Relaxed structures from a DFT study of the reaction Br* + H* → HBr(g) (recombinative desorption) at two neighbouring top atoms (Ge-Br and Ge-H) on otherwise H-covered Ge(111)

They can include metastable forms and reference structures, such as a clean host or a free molecule. Learned potentials proposed many of the starting structures, and made any amorphous part.

A slab (BrGe72H17), relaxed in r2SCAN+rVV10 with the first 27 atoms held:
90
Lattice="12.0007 0 0 -6.0004 10.3929 0 0 0 27.5" pbc="T T F"
H 0 0 6
H 4 0 6
H 8.001 0 6
H -2 3.464 6
H 2 3.464 6
H 6 3.464 6
H -4 6.929 6
H 0 6.929 6
H 4 6.929 6
Ge 0 0 7.54
Ge 4 0 7.54
Ge 8.001 0 7.54
Ge -2 3.464 7.54
Ge 2 3.464 7.54
Ge 6 3.464 7.54
Ge -4 6.929 7.54
Ge 0 6.929 7.54
Ge 4 6.929 7.54
Ge 0 2.309 8.357
Ge 4 2.309 8.357
Ge 8.001 2.309 8.357
Ge -2 5.774 8.357
Ge 2 5.774 8.357
Ge 6 5.774 8.357
Ge -4 9.238 8.357
Ge 0 9.238 8.357
Ge 4 9.238 8.357
Ge 0.002 2.308 10.795
Ge 4.003 2.308 10.795
Ge 8.003 2.308 10.795
Ge -1.998 5.772 10.795
Ge 2.002 5.772 10.795
Ge 6.003 5.772 10.795
Ge -3.998 9.237 10.792
Ge 0.002 9.237 10.795
Ge 4.003 9.237 10.795
Ge 2.004 1.151 11.61
Ge 6.005 1.152 11.613
Ge 10.004 1.152 11.614
Ge 0.004 4.617 11.611
Ge 4.004 4.617 11.612
Ge 8.004 4.616 11.613
Ge -1.997 8.082 11.61
Ge 2.004 8.081 11.611
Ge 6.005 8.082 11.61
Ge 2.006 1.146 14.055
Ge 6.007 1.151 14.06
Ge 10.007 1.151 14.06
Ge 0.004 4.614 14.057
Ge 4.008 4.614 14.058
Ge 8.007 4.615 14.06
Ge -1.999 8.082 14.055
Ge 2.006 8.081 14.057
Ge 6.011 8.082 14.055
Ge -1.993 3.459 14.88
Ge 2.008 3.456 14.868
Ge 6.008 3.459 14.88
Ge -3.993 6.923 14.879
Ge 0.004 6.926 14.868
Ge 4.011 6.926 14.868
Ge -5.993 10.389 14.88
Ge -1.992 10.389 14.879
Ge 2.008 10.388 14.88
Ge 2.01 3.432 17.312
Ge -1.99 3.459 17.321
Ge 6.01 3.459 17.321
Ge -3.992 6.924 17.32
Ge -0.014 6.937 17.312
Ge 4.032 6.935 17.312
Ge -5.992 10.388 17.321
Ge -1.991 10.387 17.32
Ge 2.009 10.387 17.322
Ge 2.01 5.767 18.02
Ge 0.006 2.301 18.112
Ge 4.016 2.301 18.111
Ge 8.012 2.303 18.104
Ge -1.994 5.764 18.11
Ge 6.016 5.764 18.111
Ge -3.99 9.232 18.104
Ge 0.01 9.237 18.111
Ge 4.01 9.236 18.111
H 8.014 2.302 19.646
H -1.99 5.77 19.649
H -3.987 9.231 19.645
H 0.015 2.299 19.651
H 4.011 2.298 19.65
H 6.016 5.77 19.65
H 0.007 9.23 19.65
H 4.017 9.229 19.65
Br 2.014 5.765 20.376

A slab (Ge72H16), relaxed in r2SCAN+rVV10 with the first 27 atoms held:
88
Lattice="12.0007 0 0 -6.0004 10.3929 0 0 0 27.5" pbc="T T F"
H 0 0 6
H 4 0 6
H 8.001 0 6
H -2 3.464 6
H 2 3.464 6
H 6 3.464 6
H -4 6.929 6
H 0 6.929 6
H 4 6.929 6
Ge 0 0 7.54
Ge 4 0 7.54
Ge 8.001 0 7.54
Ge -2 3.464 7.54
Ge 2 3.464 7.54
Ge 6 3.464 7.54
Ge -4 6.929 7.54
Ge 0 6.929 7.54
Ge 4 6.929 7.54
Ge 0 2.309 8.357
Ge 4 2.309 8.357
Ge 8.001 2.309 8.357
Ge -2 5.774 8.357
Ge 2 5.774 8.357
Ge 6 5.774 8.357
Ge -4 9.238 8.357
Ge 0 9.238 8.357
Ge 4 9.238 8.357
Ge 0.004 2.31 10.795
Ge 4.005 2.309 10.795
Ge 8.001 2.308 10.792
Ge -1.998 5.775 10.794
Ge 2.005 5.776 10.794
Ge 5.998 5.77 10.798
Ge -3.994 9.233 10.797
Ge 0.005 9.236 10.794
Ge 4.002 9.232 10.793
Ge 2.006 1.153 11.606
Ge 6.005 1.152 11.611
Ge 10.005 1.151 11.6
Ge 0.006 4.619 11.607
Ge 3.996 4.612 11.623
Ge 8.007 4.615 11.609
Ge -1.991 8.081 11.617
Ge 2.005 8.082 11.616
Ge 6.005 8.081 11.612
Ge 9.998 1.147 14.047
Ge 2.018 1.155 14.058
Ge 6.011 1.154 14.055
Ge 0.009 4.638 14.057
Ge 4.005 4.626 14.077
Ge 7.987 4.627 14.054
Ge 5.997 8.049 14.061
Ge -1.975 8.072 14.063
Ge 2.012 8.07 14.06
Ge -1.989 3.464 14.833
Ge -5.989 10.383 14.824
Ge 1.985 3.459 14.889
Ge 6.004 3.459 14.886
Ge -3.983 6.931 14.875
Ge 0.023 6.931 14.919
Ge 3.998 6.922 14.925
Ge -1.983 10.383 14.866
Ge 2.006 10.381 14.872
Ge -2.012 3.495 17.305
Ge 6.016 3.48 17.327
Ge -3.983 6.908 17.312
Ge 6.018 10.334 17.297
Ge -1.961 10.39 17.3
Ge 2.011 10.381 17.311
Ge 2.08 3.646 17.394
Ge 0.154 6.863 17.366
Ge 3.907 6.862 17.373
Ge 0.076 2.327 17.669
Ge 4.016 2.301 18.083
Ge 8.011 2.293 18.083
Ge -1.935 5.813 18.08
Ge 5.992 5.798 18.096
Ge -3.95 9.224 18.074
Ge 0.021 9.2 18.085
Ge 4 9.202 18.084
Ge 2.027 5.811 18.635
H 4.042 2.291 19.625
H 8.046 2.315 19.624
H -1.998 5.742 19.619
H 6.042 5.767 19.638
H -3.986 9.238 19.615
H 0.021 9.261 19.627
H 4.037 9.271 19.624

A slab (Ge72H16), relaxed in r2SCAN+rVV10 with the first 27 atoms held:
88
Lattice="12.0007 0 0 -6.0004 10.3929 0 0 0 27.5" pbc="T T F"
H 0 0 6
H 4 0 6
H 8.001 0 6
H -2 3.464 6
H 2 3.464 6
H 6 3.464 6
H -4 6.929 6
H 0 6.929 6
H 4 6.929 6
Ge 0 0 7.54
Ge 4 0 7.54
Ge 8.001 0 7.54
Ge -2 3.464 7.54
Ge 2 3.464 7.54
Ge 6 3.464 7.54
Ge -4 6.929 7.54
Ge 0 6.929 7.54
Ge 4 6.929 7.54
Ge 0 2.309 8.357
Ge 4 2.309 8.357
Ge 8.001 2.309 8.357
Ge -2 5.774 8.357
Ge 2 5.774 8.357
Ge 6 5.774 8.357
Ge -4 9.238 8.357
Ge 0 9.238 8.357
Ge 4 9.238 8.357
Ge 0 2.304 10.794
Ge 4.003 2.305 10.794
Ge 8.005 2.305 10.794
Ge -2.001 5.771 10.794
Ge 2.002 5.77 10.795
Ge 6.008 5.771 10.797
Ge -3.998 9.242 10.798
Ge 0.001 9.238 10.792
Ge 4.006 9.239 10.793
Ge 2.004 1.162 11.624
Ge 6.005 1.151 11.611
Ge 10.004 1.151 11.617
Ge 0.003 4.614 11.607
Ge 4.004 4.615 11.607
Ge 8.008 4.612 11.617
Ge -1.994 8.079 11.608
Ge 2.005 8.082 11.6
Ge 6.005 8.081 11.611
Ge 2.005 8.088 14.047
Ge 1.996 1.148 14.078
Ge 6.006 1.145 14.055
Ge 10.018 1.151 14.06
Ge -0.013 4.601 14.057
Ge 4.01 4.605 14.058
Ge 8.022 4.603 14.063
Ge -2.013 8.091 14.054
Ge 6.029 8.104 14.059
Ge 0.005 6.919 14.833
Ge 4.016 6.924 14.823
Ge 0.004 0.005 14.925
Ge 4.006 -0.001 14.886
Ge 8.013 0 14.872
Ge 10.01 3.443 14.919
Ge 1.996 3.482 14.893
Ge 6.017 3.454 14.866
Ge 8.007 6.912 14.875
Ge 6.022 3.431 17.3
Ge -3.975 6.922 17.312
Ge -0.033 6.921 17.305
Ge 4.057 6.939 17.294
Ge -2.006 10.369 17.327
Ge 2.016 10.388 17.31
Ge 0.009 0.11 17.373
Ge 1.881 3.301 17.399
Ge -1.868 3.362 17.366
Ge 2.021 5.695 17.672
Ge 4.016 2.298 18.084
Ge 8.043 2.309 18.085
Ge -2.003 5.697 18.08
Ge 6.036 5.736 18.074
Ge -4.026 9.231 18.096
Ge 0.02 9.235 18.083
Ge 4.029 9.252 18.084
Ge -0.022 2.264 18.635
H 4.039 2.28 19.626
H 7.991 2.278 19.627
H -1.972 5.787 19.619
H 6.005 5.761 19.615
H -3.975 9.204 19.638
H 0.018 9.193 19.624
H 3.988 9.185 19.624

A slab (Ge72H18), relaxed in r2SCAN+rVV10 with the first 27 atoms held:
90
Lattice="12.0007 0 0 -6.0004 10.3929 0 0 0 27.5" pbc="T T F"
H 0 0 6
H 4 0 6
H 8.001 0 6
H -2 3.464 6
H 2 3.464 6
H 6 3.464 6
H -4 6.929 6
H 0 6.929 6
H 4 6.929 6
Ge 0 0 7.54
Ge 4 0 7.54
Ge 8.001 0 7.54
Ge -2 3.464 7.54
Ge 2 3.464 7.54
Ge 6 3.464 7.54
Ge -4 6.929 7.54
Ge 0 6.929 7.54
Ge 4 6.929 7.54
Ge 0 2.309 8.357
Ge 4 2.309 8.357
Ge 8.001 2.309 8.357
Ge -2 5.774 8.357
Ge 2 5.774 8.357
Ge 6 5.774 8.357
Ge -4 9.238 8.357
Ge 0 9.238 8.357
Ge 4 9.238 8.357
Ge 0.002 2.308 10.795
Ge 4.002 2.308 10.795
Ge 8.003 2.308 10.794
Ge -1.998 5.772 10.794
Ge 2.002 5.772 10.794
Ge 6.003 5.772 10.795
Ge -3.998 9.237 10.794
Ge 0.002 9.237 10.794
Ge 4.003 9.237 10.795
Ge 2.004 1.153 11.612
Ge 6.004 1.152 11.611
Ge 10.005 1.153 11.612
Ge 0.004 4.617 11.612
Ge 4.004 4.617 11.611
Ge 8.004 4.617 11.611
Ge -1.996 8.081 11.61
Ge 2.004 8.081 11.611
Ge 6.004 8.081 11.611
Ge 2.006 1.151 14.058
Ge 6.007 1.15 14.057
Ge 10.007 1.151 14.058
Ge 0.006 4.615 14.058
Ge 4.006 4.615 14.057
Ge 8.007 4.615 14.057
Ge -1.994 8.079 14.056
Ge 2.006 8.079 14.056
Ge 6.007 8.079 14.057
Ge -1.992 3.459 14.876
Ge 2.008 3.459 14.876
Ge 6.008 3.459 14.875
Ge -3.992 6.924 14.874
Ge 0.008 6.924 14.874
Ge 4.008 6.924 14.874
Ge -5.992 10.388 14.876
Ge -1.992 10.387 14.874
Ge 2.008 10.387 14.874
Ge -1.99 3.457 17.317
Ge 2.009 3.457 17.317
Ge 6.01 3.457 17.316
Ge -3.991 6.922 17.315
Ge 0.01 6.922 17.315
Ge 4.01 6.921 17.315
Ge -5.99 10.387 17.317
Ge -1.99 10.386 17.315
Ge 2.01 10.386 17.315
Ge 0.011 2.302 18.103
Ge 4.011 2.301 18.098
Ge 8.012 2.302 18.098
Ge -1.989 5.766 18.097
Ge 2.011 5.766 18.098
Ge 6.011 5.766 18.098
Ge -3.989 9.231 18.098
Ge 0.012 9.23 18.097
Ge 4.011 9.23 18.098
H 0.013 2.301 19.646
H 4.013 2.3 19.64
H 8.015 2.3 19.641
H -1.986 5.764 19.64
H 2.013 5.763 19.64
H 6.013 5.764 19.64
H -3.987 9.23 19.64
H 0.014 9.229 19.64
H 4.014 9.229 19.64

A slab (Ge72H16), relaxed in r2SCAN+rVV10 with the first 27 atoms held:
88
Lattice="12.0007 0 0 -6.0004 10.3929 0 0 0 27.5" pbc="T T F"
H 0 0 6
H 4 0 6
H 8.001 0 6
H -2 3.464 6
H 2 3.464 6
H 6 3.464 6
H -4 6.929 6
H 0 6.929 6
H 4 6.929 6
Ge 0 0 7.54
Ge 4 0 7.54
Ge 8.001 0 7.54
Ge -2 3.464 7.54
Ge 2 3.464 7.54
Ge 6 3.464 7.54
Ge -4 6.929 7.54
Ge 0 6.929 7.54
Ge 4 6.929 7.54
Ge 0 2.309 8.357
Ge 4 2.309 8.357
Ge 8.001 2.309 8.357
Ge -2 5.774 8.357
Ge 2 5.774 8.357
Ge 6 5.774 8.357
Ge -4 9.238 8.357
Ge 0 9.238 8.357
Ge 4 9.238 8.357
Ge 0.002 2.308 10.796
Ge 4.004 2.307 10.795
Ge 8.003 2.307 10.794
Ge -1.999 5.773 10.795
Ge 2.002 5.773 10.796
Ge 6.003 5.771 10.794
Ge -3.997 9.237 10.794
Ge 0.003 9.237 10.794
Ge 4.003 9.237 10.794
Ge 2.004 1.155 11.612
Ge 6.005 1.152 11.613
Ge 10.004 1.152 11.613
Ge 0.004 4.617 11.612
Ge 4.003 4.616 11.611
Ge 8.005 4.615 11.61
Ge -1.995 8.081 11.61
Ge 2.004 8.082 11.612
Ge 6.005 8.081 11.606
Ge 2.005 1.15 14.062
Ge 6.007 1.151 14.058
Ge 10.007 1.15 14.061
Ge 0.002 4.618 14.065
Ge 4.007 4.617 14.061
Ge 8.003 4.616 14.055
Ge -1.996 8.083 14.055
Ge 2.007 8.081 14.06
Ge 6.011 8.078 14.051
Ge -1.994 3.458 14.877
Ge 2.001 3.464 14.876
Ge 6.008 3.459 14.875
Ge -3.991 6.923 14.869
Ge 0.01 6.927 14.876
Ge 4.01 6.924 14.87
Ge -5.992 10.388 14.872
Ge -1.992 10.389 14.875
Ge 2.008 10.389 14.879
Ge -1.981 3.452 17.332
Ge 2.004 3.46 17.349
Ge 6.011 3.458 17.314
Ge -3.987 6.921 17.306
Ge 0.018 6.919 17.331
Ge 4.011 6.922 17.323
Ge -5.988 10.391 17.324
Ge -1.99 10.386 17.314
Ge 2.012 10.387 17.32
Ge 0.013 2.295 18.134
Ge 4.017 2.3 18.098
Ge 8.011 2.304 18.098
Ge -1.99 5.767 18.096
Ge 2.02 5.771 18.125
Ge 6.018 5.768 18.093
Ge -3.987 9.227 18.093
Ge 0.011 9.233 18.097
Ge 4.015 9.231 18.098
H 4.036 2.288 19.639
H 8.001 2.303 19.64
H -2.006 5.778 19.637
H 6.03 5.769 19.635
H -3.981 9.216 19.634
H 0.006 9.24 19.639
H 4.016 9.23 19.64
